Relaxed structures from a DFT study of I on Ir's site in Ir (Fm-3m)

They can include metastable forms and reference structures, such as a clean host or a free molecule. Learned potentials proposed many of the starting structures, and made any amorphous part.

A periodic cell (IIr215), relaxed in r2SCAN:
216
Lattice="0 11.5368 11.5368 11.5368 0 11.5368 11.5368 11.5368 0" pbc="T T T"
I 0 0 0
Ir 1.968 1.968 0
Ir 3.869 3.869 0
Ir 5.768 5.768 0
Ir 7.667 7.667 0
Ir 9.569 9.569 0
Ir 3.854 1.927 1.927
Ir 5.77 3.845 1.926
Ir 1.927 3.854 1.927
Ir 3.845 5.77 1.926
Ir 7.692 5.766 1.926
Ir 5.766 7.692 1.926
Ir 9.61 7.683 1.927
Ir 7.683 9.61 1.927
Ir 1.968 0 1.968
Ir 0 1.968 1.968
Ir 11.537 9.569 1.968
Ir 9.569 11.537 1.968
Ir 5.77 1.926 3.845
Ir 3.847 3.847 3.847
Ir 7.691 3.845 3.845
Ir 1.926 5.77 3.845
Ir 5.768 5.768 3.847
Ir 9.611 5.766 3.845
Ir 3.845 7.691 3.845
Ir 7.689 7.689 3.847
Ir 5.766 9.611 3.845
Ir 11.537 11.537 3.838
Ir 3.869 0 3.869
Ir 1.927 1.927 3.854
Ir 0 3.869 3.869
Ir 11.537 7.667 3.869
Ir 9.61 9.61 3.854
Ir 13.464 9.61 3.854
Ir 7.667 11.537 3.869
Ir 9.61 13.464 3.854
Ir 5.768 0 5.768
Ir 3.845 1.926 5.77
Ir 7.692 1.926 5.766
Ir 1.926 3.845 5.77
Ir 5.768 3.847 5.768
Ir 9.611 3.845 5.766
Ir 0 5.768 5.768
Ir 3.847 5.768 5.768
Ir 7.69 5.768 5.768
Ir 11.537 5.768 5.768
Ir 1.926 7.692 5.766
Ir 5.768 7.69 5.768
Ir 9.611 7.692 5.77
Ir 13.462 7.692 5.77
Ir 3.845 9.611 5.766
Ir 7.692 9.611 5.77
Ir 11.537 9.614 5.771
Ir 15.382 9.611 5.77
Ir 5.768 11.537 5.768
Ir 9.614 11.537 5.771
Ir 13.459 11.537 5.771
Ir 7.692 13.462 5.77
Ir 11.537 13.459 5.771
Ir 9.611 15.382 5.77
Ir 7.667 0 7.667
Ir 5.766 1.926 7.692
Ir 9.61 1.927 7.683
Ir 3.845 3.845 7.691
Ir 7.689 3.847 7.689
Ir 11.537 3.869 7.667
Ir 1.926 5.766 7.692
Ir 5.768 5.768 7.69
Ir 9.611 5.77 7.692
Ir 13.462 5.77 7.692
Ir 0 7.667 7.667
Ir 3.847 7.689 7.689
Ir 7.691 7.691 7.691
Ir 11.537 7.692 7.692
Ir 15.382 7.691 7.691
Ir 1.927 9.61 7.683
Ir 5.77 9.611 7.692
Ir 9.614 9.614 7.692
Ir 13.459 9.614 7.692
Ir 17.303 9.611 7.692
Ir 3.869 11.537 7.667
Ir 7.692 11.537 7.692
Ir 11.537 11.537 7.693
Ir 15.381 11.537 7.692
Ir 5.77 13.462 7.692
Ir 9.614 13.459 7.692
Ir 13.459 13.459 7.692
Ir 7.691 15.382 7.691
Ir 11.537 15.381 7.692
Ir 9.611 17.303 7.692
Ir 9.569 0 9.569
Ir 7.683 1.927 9.61
Ir 11.537 1.968 9.569
Ir 5.766 3.845 9.611
Ir 9.61 3.854 9.61
Ir 13.464 3.854 9.61
Ir 3.845 5.766 9.611
Ir 7.692 5.77 9.611
Ir 11.537 5.771 9.614
Ir 15.382 5.77 9.611
Ir 1.927 7.683 9.61
Ir 5.77 7.692 9.611
Ir 9.614 7.692 9.614
Ir 13.459 7.692 9.614
Ir 17.303 7.692 9.611
Ir 0 9.569 9.569
Ir 3.854 9.61 9.61
Ir 7.692 9.614 9.614
Ir 11.537 9.614 9.614
Ir 15.381 9.614 9.614
Ir 19.22 9.61 9.61
Ir 1.968 11.537 9.569
Ir 5.771 11.537 9.614
Ir 9.614 11.537 9.614
Ir 13.459 11.537 9.614
Ir 17.303 11.537 9.614
Ir 3.854 13.464 9.61
Ir 7.692 13.459 9.614
Ir 11.537 13.459 9.614
Ir 15.381 13.459 9.614
Ir 5.77 15.382 9.611
Ir 9.614 15.381 9.614
Ir 13.459 15.381 9.614
Ir 7.692 17.303 9.611
Ir 11.537 17.303 9.614
Ir 9.61 19.22 9.61
Ir 9.569 1.968 11.537
Ir 11.537 3.838 11.537
Ir 7.667 3.869 11.537
Ir 5.768 5.768 11.537
Ir 9.614 5.771 11.537
Ir 13.459 5.771 11.537
Ir 3.869 7.667 11.537
Ir 7.692 7.692 11.537
Ir 11.537 7.693 11.537
Ir 15.381 7.692 11.537
Ir 1.968 9.569 11.537
Ir 5.771 9.614 11.537
Ir 9.614 9.614 11.537
Ir 13.459 9.614 11.537
Ir 17.303 9.614 11.537
Ir 3.838 11.537 11.537
Ir 7.693 11.537 11.537
Ir 11.537 11.537 11.537
Ir 15.38 11.537 11.537
Ir 19.235 11.537 11.537
Ir 5.771 13.459 11.537
Ir 9.614 13.459 11.537
Ir 13.459 13.459 11.537
Ir 17.303 13.459 11.537
Ir 7.692 15.381 11.537
Ir 11.537 15.38 11.537
Ir 15.381 15.381 11.537
Ir 9.614 17.303 11.537
Ir 13.459 17.303 11.537
Ir 11.537 19.235 11.537
Ir 9.61 3.854 13.464
Ir 7.692 5.77 13.462
Ir 11.537 5.771 13.459
Ir 5.77 7.692 13.462
Ir 9.614 7.692 13.459
Ir 13.459 7.692 13.459
Ir 3.854 9.61 13.464
Ir 7.692 9.614 13.459
Ir 11.537 9.614 13.459
Ir 15.381 9.614 13.459
Ir 5.771 11.537 13.459
Ir 9.614 11.537 13.459
Ir 13.459 11.537 13.459
Ir 17.303 11.537 13.459
Ir 7.692 13.459 13.459
Ir 11.537 13.459 13.459
Ir 15.381 13.459 13.459
Ir 19.22 13.464 13.464
Ir 9.614 15.381 13.459
Ir 13.459 15.381 13.459
Ir 17.303 15.382 13.462
Ir 11.537 17.303 13.459
Ir 15.382 17.303 13.462
Ir 13.464 19.22 13.464
Ir 9.611 5.77 15.382
Ir 7.691 7.691 15.382
Ir 11.537 7.692 15.381
Ir 5.77 9.611 15.382
Ir 9.614 9.614 15.381
Ir 13.459 9.614 15.381
Ir 7.692 11.537 15.381
Ir 11.537 11.537 15.38
Ir 15.381 11.537 15.381
Ir 9.614 13.459 15.381
Ir 13.459 13.459 15.381
Ir 17.303 13.462 15.382
Ir 11.537 15.381 15.381
Ir 15.382 15.382 15.382
Ir 19.226 15.384 15.384
Ir 13.462 17.303 15.382
Ir 17.305 17.305 15.384
Ir 15.384 19.226 15.384
Ir 9.611 7.692 17.303
Ir 7.692 9.611 17.303
Ir 11.537 9.614 17.303
Ir 9.614 11.537 17.303
Ir 13.459 11.537 17.303
Ir 11.537 13.459 17.303
Ir 15.382 13.462 17.303
Ir 13.462 15.382 17.303
Ir 17.305 15.384 17.305
Ir 15.384 17.305 17.305
Ir 19.227 17.305 17.305
Ir 17.305 19.227 17.305
Ir 9.61 9.61 19.22
Ir 11.537 11.537 19.235
Ir 13.464 13.464 19.22
Ir 15.384 15.384 19.226
Ir 17.305 17.305 19.227
Ir 19.226 19.226 19.226
